Relaxed structures from a DFT study of the bcc Mo(110) / 7.1 C atoms per nm² / bcc Mo(110) junction

They can include metastable forms and reference structures, such as a clean host or a free molecule. Learned potentials proposed many of the starting structures, and made any amorphous part.

The stack (C4Mo79), relaxed in r2SCAN under constraints:
83
Lattice="7.7178 0 0 2.5726 7.2764 0 0 0 34" pbc="T T F"
Mo 3.859 0 6.5
Mo 1.286 0.91 6.5
Mo 6.431 1.819 6.5
Mo 3.859 2.729 6.5
Mo 1.286 3.638 6.5
Mo 6.431 4.548 6.5
Mo 3.859 5.457 6.5
Mo 9.004 6.367 6.5
Mo 0 0 8.728
Mo 5.145 0.91 8.728
Mo 2.573 1.819 8.728
Mo 7.718 2.729 8.728
Mo 5.145 3.638 8.728
Mo 2.573 4.548 8.728
Mo 7.718 5.457 8.728
Mo 5.145 6.367 8.728
Mo 3.862 5.462 10.943
Mo 8.987 6.374 10.944
Mo 1.293 0.915 10.966
Mo 6.432 1.814 10.953
Mo 3.858 2.725 10.954
Mo 8.992 3.644 10.952
Mo 6.427 4.537 10.966
Mo 6.442 7.267 10.956
Mo 2.578 1.815 13.146
Mo 2.569 4.537 13.145
Mo 10.257 7.252 13.142
Mo 5.124 0.944 13.232
Mo 7.705 2.72 13.207
Mo 5.181 3.644 13.155
Mo 7.73 5.472 13.208
Mo 5.174 6.366 13.167
Mo 1.236 0.599 15.294
Mo 1.544 3.428 15.44
Mo 3.913 4.966 15.379
Mo 3.827 0.127 15.469
Mo 6.409 1.982 15.504
Mo 6.512 4.71 15.468
Mo 8.942 6.453 15.503
C 8.288 1.962 16.61
C 3.302 3.428 16.564
C 8.302 4.778 16.605
C 3.104 6.395 16.579
Mo 4.962 1.234 17.794
Mo 2.403 2.051 17.813
Mo 4.931 3.888 17.832
Mo 4.909 6.607 17.804
Mo 7.503 0.509 17.925
Mo 2.316 4.941 17.854
Mo 7.495 3.278 17.954
Mo 7.408 5.965 18.029
Mo 3.617 0.387 20.142
Mo 1.066 1.284 20.138
Mo 6.191 2.195 20.144
Mo 3.638 3.089 20.102
Mo 3.652 5.826 20.111
Mo 8.79 3.997 20.155
Mo 6.182 4.929 20.171
Mo 8.789 6.743 20.151
Mo 7.497 0.378 22.368
Mo 4.917 1.293 22.364
Mo 2.354 2.197 22.374
Mo 7.491 3.107 22.368
Mo 4.918 4.02 22.368
Mo 2.355 4.922 22.371
Mo 7.492 5.84 22.368
Mo 4.918 6.753 22.367
Mo 3.632 0.381 24.596
Mo 1.059 1.291 24.596
Mo 6.204 2.2 24.596
Mo 3.632 3.11 24.596
Mo 8.777 4.019 24.596
Mo 6.204 4.929 24.596
Mo 3.632 5.839 24.596
Mo 8.777 6.748 24.596
Mo 7.49 0.381 26.824
Mo 4.918 1.291 26.824
Mo 2.345 2.2 26.824
Mo 7.49 3.11 26.824
Mo 4.918 4.019 26.824
Mo 2.345 4.929 26.824
Mo 7.49 5.839 26.824
Mo 4.918 6.748 26.824

The stack (C4Mo79), relaxed in r2SCAN under constraints:
83
Lattice="7.7178 0 0 2.5726 7.2764 0 0 0 34" pbc="T T F"
Mo 3.859 0 6.5
Mo 1.286 0.91 6.5
Mo 6.431 1.819 6.5
Mo 3.859 2.729 6.5
Mo 1.286 3.638 6.5
Mo 6.431 4.548 6.5
Mo 3.859 5.457 6.5
Mo 9.004 6.367 6.5
Mo 0 0 8.728
Mo 5.145 0.91 8.728
Mo 2.573 1.819 8.728
Mo 7.718 2.729 8.728
Mo 5.145 3.638 8.728
Mo 2.573 4.548 8.728
Mo 7.718 5.457 8.728
Mo 5.145 6.367 8.728
Mo 1.298 3.621 10.925
Mo 9.014 6.382 10.947
Mo 1.28 0.9 10.964
Mo 6.424 1.825 10.959
Mo 3.862 2.727 10.965
Mo 6.408 4.551 10.954
Mo 3.86 5.475 10.961
Mo 6.434 7.274 10.959
Mo 7.821 5.333 13.03
Mo 2.517 1.819 13.129
Mo 7.68 0.03 13.228
Mo 5.103 0.872 13.24
Mo 7.675 2.722 13.203
Mo 5.133 3.669 13.198
Mo 2.614 4.574 13.191
Mo 5.193 6.431 13.291
C 6.925 6.592 14.484
Mo 1.375 3.616 15.335
Mo 3.852 2.37 15.401
Mo 1.259 0.932 15.475
Mo 6.452 2.002 15.501
Mo 6.363 4.829 15.469
Mo 3.708 5.525 15.465
Mo 8.74 6.571 15.502
C 3.126 0.884 16.553
C 3.115 3.811 16.586
C 8.138 4.85 16.611
Mo 7.483 0.394 17.837
Mo 4.902 1.22 17.775
Mo 7.466 3.133 17.784
Mo 4.862 3.969 17.783
Mo 4.858 6.734 17.794
Mo 2.3 2.299 17.91
Mo 2.146 5.059 17.908
Mo 7.315 5.957 18.077
Mo 3.531 0.446 20.139
Mo 0.983 1.307 20.084
Mo 6.139 2.219 20.077
Mo 3.576 3.134 20.085
Mo 8.684 4.042 20.125
Mo 6.115 4.942 20.135
Mo 3.56 5.85 20.104
Mo 8.703 6.806 20.149
Mo 7.417 0.418 22.338
Mo 4.837 1.33 22.341
Mo 2.262 2.242 22.343
Mo 7.411 3.137 22.34
Mo 4.841 4.049 22.341
Mo 2.268 4.958 22.331
Mo 7.411 5.878 22.345
Mo 4.837 6.781 22.342
Mo 3.55 0.418 24.569
Mo 0.978 1.328 24.569
Mo 6.123 2.237 24.569
Mo 3.55 3.147 24.569
Mo 8.696 4.056 24.569
Mo 6.123 4.966 24.569
Mo 3.55 5.875 24.569
Mo 8.696 6.785 24.569
Mo 7.409 0.418 26.796
Mo 4.837 1.328 26.796
Mo 2.264 2.237 26.796
Mo 7.409 3.147 26.796
Mo 4.837 4.056 26.796
Mo 2.264 4.966 26.796
Mo 7.409 5.875 26.796
Mo 4.837 6.785 26.796

One of the parted halves (C2Mo40), relaxed in r2SCAN with the first 16 atoms held:
42
Lattice="7.7178 0 0 2.5726 7.2764 0 0 0 34" pbc="T T F"
Mo 3.859 0 6.5
Mo 1.286 0.91 6.5
Mo 6.431 1.819 6.5
Mo 3.859 2.729 6.5
Mo 1.286 3.638 6.5
Mo 6.431 4.548 6.5
Mo 3.859 5.457 6.5
Mo 9.004 6.367 6.5
Mo 0 0 8.728
Mo 5.145 0.91 8.728
Mo 2.573 1.819 8.728
Mo 7.718 2.729 8.728
Mo 5.145 3.638 8.728
Mo 2.573 4.548 8.728
Mo 7.718 5.457 8.728
Mo 5.145 6.367 8.728
Mo 3.856 0.003 10.939
Mo 1.284 0.909 10.949
Mo 9.002 3.64 10.938
Mo 9.007 6.367 10.95
Mo 6.434 1.814 10.96
Mo 3.863 2.731 10.964
Mo 6.428 4.545 10.963
Mo 3.858 5.458 10.965
Mo 2.536 1.8 13.111
Mo 7.75 5.487 13.108
Mo 7.718 0.002 13.203
Mo 5.135 0.915 13.214
Mo 7.714 2.739 13.215
Mo 5.146 3.637 13.169
Mo 2.579 4.534 13.239
Mo 5.153 6.354 13.238
Mo 1.327 3.654 15.318
Mo 6.401 7.242 15.319
Mo 1.219 0.837 15.408
Mo 6.333 1.949 15.362
Mo 3.645 2.538 15.358
Mo 6.683 4.684 15.355
Mo 9.095 6.41 15.409
Mo 4.028 5.219 15.532
C 5.198 3.564 16.167
C 2.999 6.674 16.501

One of the parted halves (C2Mo40), relaxed in r2SCAN with the first 16 atoms held:
42
Lattice="7.7178 0 0 2.5726 7.2764 0 0 0 34" pbc="T T F"
Mo 3.513 0.561 24.711
Mo 0.94 1.471 24.711
Mo 6.086 2.38 24.711
Mo 3.513 3.29 24.711
Mo 8.658 4.199 24.711
Mo 6.086 5.109 24.711
Mo 3.513 6.018 24.711
Mo 8.658 6.928 24.711
Mo 7.372 0.561 26.939
Mo 4.799 1.471 26.939
Mo 2.227 2.38 26.939
Mo 7.372 3.29 26.939
Mo 4.799 4.199 26.939
Mo 2.227 5.109 26.939
Mo 7.372 6.018 26.939
Mo 4.799 6.928 26.939
C 9.085 6.325 16.937
C 3.566 3.215 17.271
Mo 2.396 4.87 17.906
Mo 7.305 0.488 18.031
Mo 7.463 6.061 18.029
Mo 4.701 1.6 18.077
Mo 2.013 2.189 18.08
Mo 7.413 3.305 18.121
Mo 5.05 4.335 18.083
Mo 4.77 6.893 18.12
Mo 3.503 0.566 20.224
Mo 6.082 2.39 20.224
Mo 8.664 4.186 20.2
Mo 3.52 6.006 20.201
Mo 8.658 6.93 20.236
Mo 0.904 1.451 20.328
Mo 3.513 3.289 20.27
Mo 6.117 5.138 20.331
Mo 7.369 0.561 22.489
Mo 4.802 1.465 22.479
Mo 2.231 2.383 22.475
Mo 7.37 3.291 22.501
Mo 4.796 4.197 22.476
Mo 2.226 5.109 22.473
Mo 7.375 6.019 22.489
Mo 4.796 6.93 22.499

One of the parted halves (C3Mo40), relaxed in r2SCAN with the first 16 atoms held:
43
Lattice="7.7178 0 0 2.5726 7.2764 0 0 0 34" pbc="T T F"
Mo 3.859 0 6.5
Mo 1.286 0.91 6.5
Mo 6.431 1.819 6.5
Mo 3.859 2.729 6.5
Mo 1.286 3.638 6.5
Mo 6.431 4.548 6.5
Mo 3.859 5.457 6.5
Mo 9.004 6.367 6.5
Mo 0 0 8.728
Mo 5.145 0.91 8.728
Mo 2.573 1.819 8.728
Mo 7.718 2.729 8.728
Mo 5.145 3.638 8.728
Mo 2.573 4.548 8.728
Mo 7.718 5.457 8.728
Mo 5.145 6.367 8.728
Mo 6.443 1.83 10.949
Mo 9.002 3.637 10.932
Mo 9.003 6.356 10.946
Mo 6.434 7.275 10.927
Mo 1.289 0.906 10.958
Mo 3.851 2.731 10.957
Mo 6.421 4.556 10.981
Mo 3.855 5.46 10.975
Mo 5.201 0.945 13.143
Mo 2.541 1.785 13.106
Mo 7.737 5.475 13.126
Mo 7.714 2.744 13.248
Mo 5.128 3.636 13.208
Mo 2.561 4.534 13.21
Mo 10.288 7.275 13.207
Mo 5.143 6.366 13.255
Mo 4.209 0.217 15.309
Mo 3.642 2.601 15.339
Mo 8.869 3.586 15.335
Mo 1.272 0.79 15.423
Mo 6.485 4.741 15.363
Mo 9.079 6.376 15.397
Mo 3.727 5.083 15.57
C 5.153 6.429 15.589
Mo 6.337 2.026 15.679
C 5.127 3.574 16.356
C 7.39 0.49 16.52

One of the parted halves (CMo40), relaxed in r2SCAN with the first 16 atoms held:
41
Lattice="7.7178 0 0 2.5726 7.2764 0 0 0 34" pbc="T T F"
Mo 3.513 0.561 24.711
Mo 0.94 1.471 24.711
Mo 6.086 2.38 24.711
Mo 3.513 3.29 24.711
Mo 8.658 4.199 24.711
Mo 6.086 5.109 24.711
Mo 3.513 6.018 24.711
Mo 8.658 6.928 24.711
Mo 7.372 0.561 26.939
Mo 4.799 1.471 26.939
Mo 2.227 2.38 26.939
Mo 7.372 3.29 26.939
Mo 4.799 4.199 26.939
Mo 2.227 5.109 26.939
Mo 7.372 6.018 26.939
Mo 4.799 6.928 26.939
C 8.657 4.201 16.987
Mo 2.192 2.434 18.026
Mo 7.408 5.965 18.027
Mo 7.372 0.561 18.115
Mo 4.789 1.46 18.125
Mo 7.333 3.257 18.098
Mo 4.8 4.199 18.119
Mo 2.267 5.141 18.098
Mo 4.811 6.938 18.125
Mo 3.513 0.561 20.21
Mo 0.932 1.481 20.227
Mo 3.507 3.302 20.223
Mo 6.093 5.097 20.223
Mo 8.667 6.918 20.227
Mo 6.044 2.349 20.284
Mo 8.658 4.199 20.274
Mo 3.555 6.049 20.283
Mo 7.372 0.561 22.497
Mo 4.799 1.471 22.475
Mo 2.228 2.378 22.478
Mo 7.367 3.287 22.483
Mo 4.799 4.199 22.497
Mo 2.231 5.112 22.483
Mo 7.371 6.021 22.478
Mo 4.799 6.927 22.474

One of the parted halves (CMo40), relaxed in r2SCAN with the first 16 atoms held:
41
Lattice="7.7178 0 0 2.5726 7.2764 0 0 0 34" pbc="T T F"
Mo 3.859 0 6.5
Mo 1.286 0.91 6.5
Mo 6.431 1.819 6.5
Mo 3.859 2.729 6.5
Mo 1.286 3.638 6.5
Mo 6.431 4.548 6.5
Mo 3.859 5.457 6.5
Mo 9.004 6.367 6.5
Mo 0 0 8.728
Mo 5.145 0.91 8.728
Mo 2.573 1.819 8.728
Mo 7.718 2.729 8.728
Mo 5.145 3.638 8.728
Mo 2.573 4.548 8.728
Mo 7.718 5.457 8.728
Mo 5.145 6.367 8.728
Mo 3.859 2.729 10.941
Mo 9.004 6.367 10.942
Mo 3.863 0.003 10.955
Mo 1.285 0.912 10.961
Mo 6.431 1.818 10.964
Mo 1.286 3.639 10.964
Mo 6.433 4.546 10.961
Mo 3.854 5.454 10.956
Mo 5.186 0.94 13.155
Mo 2.58 1.809 13.212
Mo 7.717 2.729 13.229
Mo 5.137 3.648 13.212
Mo 2.531 4.517 13.155
Mo 7.711 5.469 13.216
Mo 5.145 6.367 13.165
Mo 2.579 7.265 13.215
Mo 3.898 0.031 15.34
Mo 6.442 1.829 15.315
Mo 3.859 2.728 15.324
Mo 8.993 3.627 15.315
Mo 3.82 5.424 15.34
Mo 9.004 6.366 15.32
Mo 1.319 0.859 15.413
Mo 6.398 4.597 15.413
C 5.148 6.364 16.452

One of the parted halves (C3Mo40), relaxed in r2SCAN with the first 16 atoms held:
43
Lattice="7.7178 0 0 2.5726 7.2764 0 0 0 34" pbc="T T F"
Mo 3.513 0.561 24.711
Mo 0.94 1.471 24.711
Mo 6.086 2.38 24.711
Mo 3.513 3.29 24.711
Mo 8.658 4.199 24.711
Mo 6.086 5.109 24.711
Mo 3.513 6.018 24.711
Mo 8.658 6.928 24.711
Mo 7.372 0.561 26.939
Mo 4.799 1.471 26.939
Mo 2.227 2.38 26.939
Mo 7.372 3.29 26.939
Mo 4.799 4.199 26.939
Mo 2.227 5.109 26.939
Mo 7.372 6.018 26.939
Mo 4.799 6.928 26.939
C 6.411 4.616 16.918
C 0.955 1.535 17.084
Mo 7.464 3.083 17.761
C 3.502 5.957 17.848
Mo 2.356 0.027 17.869
Mo 4.81 4.319 18.015
Mo 7.293 6.009 18.042
Mo 7.314 0.367 18.075
Mo 4.931 1.522 18.104
Mo 2.442 2.509 18.1
Mo 1.874 4.891 18.13
Mo 3.523 0.575 20.229
Mo 0.955 1.473 20.231
Mo 6.088 2.365 20.19
Mo 6.086 5.111 20.231
Mo 3.513 6.02 20.183
Mo 3.543 3.325 20.333
Mo 8.6 4.164 20.296
Mo 8.636 6.91 20.312
Mo 7.381 0.554 22.457
Mo 4.801 1.472 22.507
Mo 2.233 2.377 22.482
Mo 7.359 3.279 22.49
Mo 4.796 4.202 22.481
Mo 2.224 5.11 22.511
Mo 7.372 6.03 22.493
Mo 4.802 6.925 22.464

One of the parted halves (C2Mo40), relaxed in r2SCAN with the first 16 atoms held:
42
Lattice="7.7178 0 0 2.5726 7.2764 0 0 0 34" pbc="T T F"
Mo 3.859 0 6.5
Mo 1.286 0.91 6.5
Mo 6.431 1.819 6.5
Mo 3.859 2.729 6.5
Mo 1.286 3.638 6.5
Mo 6.431 4.548 6.5
Mo 3.859 5.457 6.5
Mo 9.004 6.367 6.5
Mo 0 0 8.728
Mo 5.145 0.91 8.728
Mo 2.573 1.819 8.728
Mo 7.718 2.729 8.728
Mo 5.145 3.638 8.728
Mo 2.573 4.548 8.728
Mo 7.718 5.457 8.728
Mo 5.145 6.367 8.728
Mo 3.856 2.731 10.94
Mo 9.001 3.638 10.949
Mo 9.002 6.368 10.938
Mo 1.285 0.909 10.966
Mo 6.434 1.819 10.95
Mo 6.434 4.542 10.96
Mo 3.863 5.459 10.964
Mo 6.428 7.273 10.963
Mo 5.177 0.938 13.108
Mo 2.536 4.528 13.111
Mo 2.58 1.806 13.238
Mo 7.717 2.73 13.203
Mo 5.135 3.643 13.214
Mo 7.714 5.467 13.215
Mo 5.146 6.366 13.169
Mo 2.579 7.261 13.24
Mo 3.828 2.692 15.319
Mo 9.044 6.381 15.318
Mo 4.111 0.135 15.356
Mo 6.522 1.862 15.41
Mo 8.935 3.563 15.409
Mo 6.334 4.675 15.36
Mo 3.643 5.263 15.36
Mo 1.455 0.669 15.532
C 5.198 6.29 16.162
C 8.146 2.121 16.502

One of the parted halves (C2Mo40), relaxed in r2SCAN with the first 16 atoms held:
42
Lattice="7.7178 0 0 2.5726 7.2764 0 0 0 34" pbc="T T F"
Mo 3.513 0.561 24.711
Mo 0.94 1.471 24.711
Mo 6.086 2.38 24.711
Mo 3.513 3.29 24.711
Mo 8.658 4.199 24.711
Mo 6.086 5.109 24.711
Mo 3.513 6.018 24.711
Mo 8.658 6.928 24.711
Mo 7.372 0.561 26.939
Mo 4.799 1.471 26.939
Mo 2.227 2.38 26.939
Mo 7.372 3.29 26.939
Mo 4.799 4.199 26.939
Mo 2.227 5.109 26.939
Mo 7.372 6.018 26.939
Mo 4.799 6.928 26.939
C 1.368 0.87 16.938
C 6.139 5.036 17.268
Mo 4.97 6.691 17.905
Mo 7.463 0.605 18.03
Mo 2.161 2.309 18.031
Mo 4.77 1.437 18.12
Mo 7.274 3.421 18.075
Mo 4.588 4.01 18.081
Mo 2.269 5.126 18.121
Mo 7.623 6.154 18.084
Mo 3.521 0.549 20.201
Mo 0.941 1.473 20.236
Mo 6.076 2.386 20.224
Mo 8.655 4.21 20.224
Mo 3.52 6.006 20.2
Mo 3.477 3.271 20.328
Mo 6.087 5.109 20.27
Mo 8.691 6.958 20.331
Mo 7.375 0.562 22.489
Mo 4.796 1.474 22.499
Mo 2.225 2.381 22.489
Mo 7.375 3.284 22.479
Mo 4.804 4.202 22.475
Mo 2.225 5.11 22.501
Mo 7.369 6.016 22.476
Mo 4.798 6.928 22.473

One of the parted halves (C3Mo40), relaxed in r2SCAN with the first 16 atoms held:
43
Lattice="7.7178 0 0 2.5726 7.2764 0 0 0 34" pbc="T T F"
Mo 3.859 0 6.5
Mo 1.286 0.91 6.5
Mo 6.431 1.819 6.5
Mo 3.859 2.729 6.5
Mo 1.286 3.638 6.5
Mo 6.431 4.548 6.5
Mo 3.859 5.457 6.5
Mo 9.004 6.367 6.5
Mo 0 0 8.728
Mo 5.145 0.91 8.728
Mo 2.573 1.819 8.728
Mo 7.718 2.729 8.728
Mo 5.145 3.638 8.728
Mo 2.573 4.548 8.728
Mo 7.718 5.457 8.728
Mo 5.145 6.367 8.728
Mo 1.301 0.916 10.949
Mo 6.421 1.82 10.947
Mo 3.857 2.726 10.933
Mo 9.003 6.37 10.926
Mo 9 3.643 10.957
Mo 6.432 4.543 10.975
Mo 3.859 5.447 10.958
Mo 6.436 7.266 10.981
Mo 0.052 0.041 13.144
Mo 5.17 0.923 13.127
Mo 2.53 4.528 13.107
Mo 2.583 1.812 13.246
Mo 7.714 2.726 13.207
Mo 5.128 3.632 13.212
Mo 5.139 6.355 13.208
Mo 7.717 5.453 13.256
Mo 3.76 2.619 15.339
Mo 3.672 5.301 15.337
Mo 9.324 6.623 15.308
Mo 6.46 1.885 15.394
Mo 8.887 3.664 15.421
Mo 6.622 7.257 15.353
Mo 6.036 4.543 15.574
C 7.778 5.444 15.589
Mo 1.449 0.755 15.688
C 5.076 6.371 16.368
C 8.062 2.259 16.519

One of the parted halves (CMo40), relaxed in r2SCAN with the first 16 atoms held:
41
Lattice="7.7178 0 0 2.5726 7.2764 0 0 0 34" pbc="T T F"
Mo 3.513 0.561 24.711
Mo 0.94 1.471 24.711
Mo 6.086 2.38 24.711
Mo 3.513 3.29 24.711
Mo 8.658 4.199 24.711
Mo 6.086 5.109 24.711
Mo 3.513 6.018 24.711
Mo 8.658 6.928 24.711
Mo 7.372 0.561 26.939
Mo 4.799 1.471 26.939
Mo 2.227 2.38 26.939
Mo 7.372 3.29 26.939
Mo 4.799 4.199 26.939
Mo 2.227 5.109 26.939
Mo 7.372 6.018 26.939
Mo 4.799 6.928 26.939
C 3.513 6.02 16.989
Mo 7.405 0.512 18.026
Mo 4.766 4.249 18.026
Mo 4.81 1.481 18.123
Mo 2.227 2.38 18.114
Mo 7.36 3.28 18.123
Mo 2.186 5.077 18.098
Mo 7.371 6.019 18.118
Mo 4.839 6.961 18.099
Mo 0.949 1.461 20.227
Mo 6.086 2.38 20.211
Mo 3.505 3.3 20.227
Mo 6.079 5.12 20.223
Mo 8.665 6.917 20.223
Mo 3.555 0.593 20.284
Mo 8.616 4.168 20.283
Mo 3.513 6.019 20.274
Mo 7.371 0.563 22.478
Mo 4.799 1.47 22.475
Mo 2.227 2.38 22.497
Mo 7.372 3.291 22.474
Mo 4.801 4.197 22.478
Mo 2.222 5.106 22.483
Mo 7.372 6.018 22.497
Mo 4.804 6.931 22.483

One of the parted halves (CMo40), relaxed in r2SCAN with the first 16 atoms held:
41
Lattice="7.7178 0 0 2.5726 7.2764 0 0 0 34" pbc="T T F"
Mo 3.859 0 6.5
Mo 1.286 0.91 6.5
Mo 6.431 1.819 6.5
Mo 3.859 2.729 6.5
Mo 1.286 3.638 6.5
Mo 6.431 4.548 6.5
Mo 3.859 5.457 6.5
Mo 9.004 6.367 6.5
Mo 0 0 8.728
Mo 5.145 0.91 8.728
Mo 2.573 1.819 8.728
Mo 7.718 2.729 8.728
Mo 5.145 3.638 8.728
Mo 2.573 4.548 8.728
Mo 7.718 5.457 8.728
Mo 5.145 6.367 8.728
Mo 1.287 0.909 10.941
Mo 6.432 4.548 10.941
Mo 6.436 1.822 10.956
Mo 3.858 2.731 10.961
Mo 1.286 3.637 10.964
Mo 3.86 5.458 10.964
Mo 9.006 6.364 10.961
Mo 6.428 7.273 10.956
Mo 7.712 0.011 13.216
Mo 5.146 0.909 13.165
Mo 2.58 1.808 13.216
Mo 7.761 2.759 13.155
Mo 5.154 3.628 13.212
Mo 2.573 4.548 13.229
Mo 7.711 5.467 13.212
Mo 5.104 6.335 13.154
Mo 1.288 0.908 15.321
Mo 6.473 1.851 15.34
Mo 1.299 3.647 15.315
Mo 6.433 4.547 15.325
Mo 3.85 5.445 15.315
Mo 6.393 7.243 15.339
Mo 3.894 2.678 15.414
Mo 8.972 6.416 15.414
C 5.145 0.91 16.45

One of the parted halves (C3Mo40), relaxed in r2SCAN with the first 16 atoms held:
43
Lattice="7.7178 0 0 2.5726 7.2764 0 0 0 34" pbc="T T F"
Mo 3.513 0.561 24.711
Mo 0.94 1.471 24.711
Mo 6.086 2.38 24.711
Mo 3.513 3.29 24.711
Mo 8.658 4.199 24.711
Mo 6.086 5.109 24.711
Mo 3.513 6.018 24.711
Mo 8.658 6.928 24.711
Mo 7.372 0.561 26.939
Mo 4.799 1.471 26.939
Mo 2.227 2.38 26.939
Mo 7.372 3.29 26.939
Mo 4.799 4.199 26.939
Mo 2.227 5.109 26.939
Mo 7.372 6.018 26.939
Mo 4.799 6.928 26.939
C 3.842 2.799 16.919
C 8.677 6.995 17.087
Mo 4.895 1.266 17.763
C 8.65 4.141 17.849
Mo 2.357 5.488 17.87
Mo 2.241 2.504 18.014
Mo 4.722 4.192 18.04
Mo 7.591 0.695 18.099
Mo 7.021 3.076 18.13
Mo 7.315 5.826 18.076
Mo 4.934 6.983 18.103
Mo 3.517 0.547 20.19
Mo 3.516 3.294 20.231
Mo 8.66 4.202 20.184
Mo 3.525 6.034 20.228
Mo 8.676 6.932 20.232
Mo 0.973 1.507 20.333
Mo 6.029 2.347 20.295
Mo 6.065 5.092 20.313
Mo 7.38 0.559 22.482
Mo 4.788 1.46 22.49
Mo 2.224 2.384 22.481
Mo 7.37 3.292 22.511
Mo 4.801 4.211 22.493
Mo 2.23 5.107 22.464
Mo 7.383 6.011 22.458
Mo 4.802 6.929 22.506
